Relaxed structures: amorphous Co70Ta18Zr12

A learned potential made each cell by melting and quenching, and DFT then relaxed it at 0 K.

A cell of the glass, with its volume free (Co70Ta18Zr12), relaxed in r2SCAN:
100
Lattice="11.0097 0 0 0 11.0097 0 0 0 11.0097" pbc="T T T"
Co 6.52 3.68 0.005
Co 2.3 0.853 0.137
Co 8.809 2.601 0.104
Co 10.453 0.69 0.51
Co 10.472 4.692 0.459
Ta 10.173 7.25 0.485
Ta 7.93 0.051 0.628
Co 0.79 9.725 0.747
Ta 2.188 7.711 0.908
Co 7.737 8.515 1.013
Ta 2.287 3.345 1.054
Co 3.368 9.96 1.343
Co 6.423 1.859 1.462
Co 3.622 5.804 1.482
Zr 6.47 5.973 1.519
Co 4.776 3.795 1.584
Co 10.829 2.918 1.734
Co 5.893 10.085 1.73
Co 1.222 5.558 1.818
Co 4.593 7.958 2.042
Ta 8.493 3.956 2.177
Ta 4.047 1.25 2.308
Co 9.069 1.424 2.394
Ta 1.042 0.77 2.498
Co 8.931 6.47 2.526
Zr 9.714 9.617 2.477
Co 0.361 7.687 2.943
Co 1.962 9.454 3.081
Co 3.256 4.662 3.427
Ta 7.09 0.315 3.518
Co 1.516 3.08 3.486
Zr 7.115 8.191 3.58
Zr 5.834 3.358 3.804
Co 5.161 6.237 3.788
Co 10.321 2.844 3.974
Zr 10.887 5.308 3.994
Ta 2.719 7.043 3.969
Zr 4.461 9.672 3.979
Co 8.144 2.833 4.458
Co 9.533 0.794 4.594
Co 5.084 0.996 4.606
Co 2.538 0.519 4.659
Co 3.356 2.738 4.654
Ta 7.828 5.491 4.721
Co 9.634 7.645 4.719
Zr 0.347 9.808 5.082
Co 8.596 9.833 5.254
Co 0.659 1.753 5.51
Co 0.835 7.312 5.635
Co 2.778 9.112 5.675
Co 1.955 4.94 5.778
Co 5.25 7.56 5.778
Ta 4.519 5.012 5.949
Co 6.163 9.813 6.007
Co 7.752 7.802 6.17
Co 4.99 2.535 6.298
Zr 7.256 1.29 6.445
Co 6.958 3.927 6.446
Ta 9.515 3.411 6.503
Co 9.965 5.938 6.528
Co 4.089 0.275 6.568
Co 3.028 7.002 6.699
Co 10.074 0.283 6.836
Ta 2.604 2.631 6.943
Co 1.751 0.009 6.971
Co 8.007 9.989 7.515
Co 0.641 4.244 7.731
Co 1.591 8.802 7.689
Ta 7.813 5.778 7.774
Co 0.997 6.506 7.796
Zr 9.941 8.406 7.834
Ta 4.144 9.142 7.861
Co 0.435 1.885 8.025
Co 2.966 4.995 8.089
Co 4.917 6.403 8.148
Co 6.483 8.133 8.102
Co 5.81 0.08 8.221
Zr 5.156 3.292 8.588
Co 3.269 0.793 8.785
Co 7.757 3.421 8.82
Zr 9.103 1.003 9.013
Co 9.953 3.757 9.193
Co 10.093 6.07 9.151
Co 2.926 7.196 9.182
Ta 0.766 10.722 9.396
Co 2.435 2.941 9.482
Co 7.167 9.815 9.677
Co 6.337 5.708 9.785
Co 0.746 8.073 9.803
Co 6.736 1.537 9.939
Co 7.994 7.512 9.929
Co 2.799 9.513 10.027
Ta 1.405 5.39 10.1
Co 0.356 2.462 10.4
Co 4.096 5.06 10.356
Co 9.593 9.52 10.374
Ta 4.851 0.003 10.63
Co 8.407 5.17 10.646
Zr 5.166 8.016 10.575
Co 4.372 2.346 10.864

A cell of the glass, with its volume free (Co70Ta18Zr12), relaxed in r2SCAN:
100
Lattice="11.0118 0 0 0 11.0118 0 0 0 11.0118" pbc="T T T"
Co 0.601 6.877 0.232
Co 9.285 7.792 0.244
Co 6.431 3.179 0.314
Co 8.057 5.573 0.67
Ta 4.635 9.251 0.67
Ta 3.863 6.36 0.779
Co 2.253 8.614 0.799
Co 9.641 10.27 0.869
Co 3.185 0.226 0.986
Co 0.983 10.752 1.013
Co 8.842 3.201 1.116
Co 7.473 9.584 1.05
Co 10.421 1.574 1.28
Co 5.871 0.444 1.384
Ta 0.082 4.246 1.558
Ta 4.453 2.467 1.912
Co 0.032 8.668 1.9
Co 2.689 4.161 1.954
Co 5.646 4.768 1.978
Co 9.76 6.593 2.206
Zr 6.728 7.283 2.236
Co 6.956 2.435 2.461
Co 3.964 7.938 2.735
Ta 8.134 0.27 2.806
Zr 1.459 6.65 2.753
Zr 1.677 1.587 3
Ta 8.145 4.607 3.008
Co 9.006 8.844 3.007
Ta 2.2 9.551 3.034
Co 5.874 9.67 3.05
Co 3.984 0.235 3.093
Co 10.72 10.789 3.084
Ta 10.054 2.635 3.801
Co 1.372 3.983 3.921
Zr 3.872 5.431 4.005
Co 10.313 5.332 4.139
Co 3.777 2.65 4.307
Co 5.94 3.46 4.356
Co 6.483 5.695 4.424
Co 8.585 6.967 4.525
Co 10.805 7.803 4.46
Ta 5.702 0.882 4.597
Co 7.889 2.035 4.599
Co 5.323 7.618 4.591
Co 4.154 9.591 4.914
Co 9.467 0.104 4.999
Co 2.634 7.795 5.092
Zr 7.253 9.281 5.189
Co 3.101 0.628 5.444
Co 1.213 5.882 5.462
Co 0.651 1.676 5.604
Zr 0.828 10.058 5.567
Co 10.893 4.021 6.013
Zr 8.192 4.467 6.093
Ta 2.407 3.416 6.185
Co 9.455 2.196 6.301
Co 7.067 6.964 6.34
Ta 5.177 4.819 6.569
Co 10.057 6.414 6.575
Co 6.81 2.263 6.675
Co 9.482 8.698 6.69
Co 7.969 0.14 6.76
Co 5.092 10.752 6.82
Co 4.527 2.113 6.927
Co 3.025 5.895 6.901
Co 1.038 7.669 6.918
Ta 4.752 7.779 7.014
Co 2.845 9.519 7.091
Co 10.391 0.304 7.352
Ta 2.272 0.897 7.85
Co 6.675 9.107 7.902
Co 0.411 2.596 7.956
Co 9.745 4.415 8.167
Co 0.589 9.567 8.245
Co 6.489 0.665 8.44
Ta 1.064 5.107 8.365
Ta 8.7 1.994 8.511
Co 3.175 3.503 8.58
Zr 7.843 6.431 8.652
Ta 5.994 3.544 8.825
Co 4.37 9.813 8.812
Co 10.544 7.242 8.872
Co 4.211 5.643 9.036
Zr 8.845 9.653 9.15
Zr 2.403 7.749 9.303
Co 5.168 7.755 9.556
Ta 10.886 0.594 9.904
Co 8.151 4.015 9.916
Co 2.338 10.435 9.921
Zr 4.63 1.202 10.084
Co 6.361 10.105 10.126
Co 10.439 3.125 10.259
Co 10.038 5.467 10.487
Co 0.234 9.069 10.497
Zr 1.943 2.448 10.723
Co 1.974 5.1 10.695
Co 5.989 5.626 10.673
Co 7.051 7.784 10.685
Co 4.177 3.957 10.855
Ta 7.909 1.103 10.986

A cell of the glass, with its volume free (Co70Ta18Zr12), relaxed in r2SCAN:
100
Lattice="11.0161 0 0 0 11.0161 0 0 0 11.0161" pbc="T T T"
Co 2.885 6.54 0.124
Co 0.045 9.935 0.127
Zr 4.281 10.093 0.169
Co 2.038 8.891 0.259
Co 5.151 7.242 0.422
Co 1.98 0.526 0.465
Co 4.253 1.778 0.515
Co 8.819 10.985 0.517
Co 9.139 2.274 0.783
Co 7.072 9.062 0.789
Co 0.576 2.767 1.006
Co 9.786 4.54 1.192
Co 6.864 5.016 1.229
Co 2.764 3.376 1.479
Zr 6.405 0.788 1.588
Co 8.598 7.083 1.678
Zr 0.163 7.295 1.734
Co 5.291 3.222 2.048
Co 4.346 5.551 2.017
Co 9.593 9.414 2.055
Ta 10.951 0.716 2.187
Ta 3.224 7.83 2.339
Co 1.464 9.811 2.29
Co 7.685 3.146 2.383
Co 5.245 9.319 2.424
Ta 3.203 1.012 2.655
Ta 6.391 7.119 2.692
Ta 0.842 4.67 2.852
Co 10.041 2.95 3.047
Co 7.478 9.867 3.047
Co 8.604 0.996 3.068
Ta 8.839 5.242 3.375
Co 6.264 4.731 3.764
Co 3.377 9.784 3.847
Co 1.391 2.451 3.867
Co 2.265 6.264 3.942
Zr 3.635 3.998 3.968
Co 5.319 10.956 4.079
Co 10.091 10.239 4.22
Co 4.638 6.583 4.27
Co 1.355 0.121 4.351
Ta 6.039 2.245 4.383
Zr 8.829 8.054 4.384
Co 10.805 6.402 4.527
Ta 1.031 8.556 4.526
Co 8.355 3.209 4.864
Co 7.547 0.263 5.006
Co 3.451 1.552 5.087
Ta 10.06 1.481 5.235
Co 0.035 3.9 5.334
Co 6.795 6.522 5.287
Co 3.223 7.862 5.444
Zr 5.783 8.877 5.59
Co 2.459 3.63 6.15
Co 1.257 1.574 6.213
Co 6.738 4.296 6.186
Ta 2.955 10.335 6.21
Co 5.244 0.564 6.447
Zr 9.107 5.582 6.417
Ta 1.411 5.98 6.388
Co 8.978 10.273 6.423
Co 4.782 2.952 6.579
Ta 4.449 5.548 6.571
Co 0.381 10.442 6.583
Ta 10.544 8.121 6.93
Co 7.986 8.237 6.941
Zr 7.493 1.947 7.171
Co 9.614 3.267 7.373
Co 4.175 7.803 7.486
Co 3.097 1.533 7.609
Co 1.876 8.522 7.567
Co 6.904 10.516 7.634
Co 6.703 6.342 7.723
Co 10.441 1.223 7.951
Ta 1.043 3.27 8.118
Co 4.316 10.094 8.307
Co 5.788 4.088 8.433
Co 10.794 5.467 8.446
Co 3.436 3.923 8.515
Co 2.464 6.1 8.672
Co 8.921 7.193 8.79
Zr 9.406 10.112 8.963
Ta 1.769 10.759 9.025
Zr 5.057 1.582 9.191
Co 4.804 6.222 9.216
Zr 6.32 8.511 9.18
Zr 8.065 4.529 9.408
Co 8.495 1.714 9.625
Ta 0.577 7.666 9.602
Co 3.35 8.212 9.557
Co 10.314 3.335 9.862
Co 6.957 10.952 9.937
Co 2.426 2.447 10.145
Co 10.917 1.123 10.333
Ta 1.212 4.853 10.693
Co 9.89 6.116 10.664
Co 7.364 6.721 10.713
Ta 4.63 4.361 10.824
Co 9.167 8.432 10.862
Co 6.741 2.82 10.969

A cell of the glass, with its volume free (Co70Ta18Zr12), relaxed in r2SCAN:
100
Lattice="11.023 0 0 0 11.023 0 0 0 11.023" pbc="T T T"
Zr 2.305 6.074 0.021
Co 1.868 0.3 0.184
Co 9.894 6 0.327
Ta 2.527 2.979 0.541
Ta 9.364 3.674 0.515
Co 4.511 7.615 0.496
Ta 0.037 9.633 0.629
Ta 8.233 10.565 0.587
Co 9.04 8.168 0.665
Co 4.185 0.662 0.779
Zr 7.001 6.322 0.917
Co 6.947 3.66 1.175
Co 0.542 7.289 1.326
Co 4.294 4.982 1.447
Co 6.488 1.151 1.489
Co 5.7 9.876 1.475
Co 0.333 2.306 1.571
Co 0.398 4.886 1.785
Co 8.958 1.574 1.895
Zr 3.024 9.525 1.949
Co 2.676 6.868 2.444
Co 7.393 8.633 2.411
Co 2.5 1.275 2.509
Ta 4.808 2.677 2.5
Co 0.49 0.167 2.558
Co 8.574 5.057 2.591
Co 9.487 9.88 2.695
Co 4.926 7.158 2.823
Co 1.818 3.526 3.025
Ta 9.684 7.345 2.972
Co 6.072 4.986 3.051
Co 0.834 8.728 3.102
Co 7.479 2.747 3.247
Co 4.721 0.192 3.251
Ta 7.44 0.035 3.516
Co 0.867 6.015 3.9
Co 7.239 6.818 3.851
Ta 3.444 5.052 3.985
Co 9.623 1.196 4.107
Zr 10.264 3.687 4.08
Co 0.978 1.571 4.545
Co 3.377 2.269 4.486
Co 2.749 10.873 4.646
Co 5.629 3.516 4.732
Zr 5.658 8.927 4.665
Co 7.654 4.633 4.815
Zr 2.568 7.995 4.842
Ta 10.853 10.189 4.859
Co 8.494 8.863 4.964
Co 9.334 6.115 5.073
Co 5.308 6.029 5.301
Co 10.863 7.853 5.379
Co 7.956 2.354 5.489
Zr 5.465 1.122 5.632
Co 1.734 3.805 5.569
Co 8.213 0.067 6.044
Co 4.018 3.903 6.216
Ta 0.362 5.676 6.436
Co 2.94 6.059 6.564
Ta 10.249 1.54 6.719
Zr 7.429 6.657 6.735
Co 6.531 3.984 6.804
Co 1.115 10.878 6.809
Ta 2.575 1.722 6.862
Co 8.985 4.124 6.928
Ta 3.77 9.969 6.88
Co 4.786 7.78 6.957
Co 9.748 9.632 7.119
Co 9.79 7.38 7.624
Co 0.32 3.587 7.693
Zr 1.263 8.39 7.666
Co 5.011 5.417 7.784
Zr 6.813 9.71 7.81
Ta 7.273 1.834 8.017
Co 4.9 2.91 8.081
Co 4.905 0.576 8.208
Zr 2.719 4.206 8.629
Co 0.941 6.062 8.808
Co 2.412 10.599 8.832
Co 9.078 0.401 8.907
Co 9.792 5.218 8.919
Co 3.374 7.151 8.86
Co 9.497 2.837 9.078
Ta 5.851 7.188 9.247
Co 0.093 10.261 9.151
Ta 0.856 1.732 9.265
Ta 7.334 4.529 9.279
Co 8.968 9.143 9.404
Co 3.256 1.588 9.57
Co 8.305 6.924 9.592
Co 10.763 7.66 9.912
Co 6.375 0.172 10.098
Ta 4.36 9.725 10.052
Co 4.793 5.13 10.196
Co 0.521 4.062 10.289
Co 2.005 8.667 10.325
Zr 5.339 2.601 10.534
Co 7.889 1.936 10.586
Co 6.826 8.749 10.706
Co 10.246 1.008 10.953
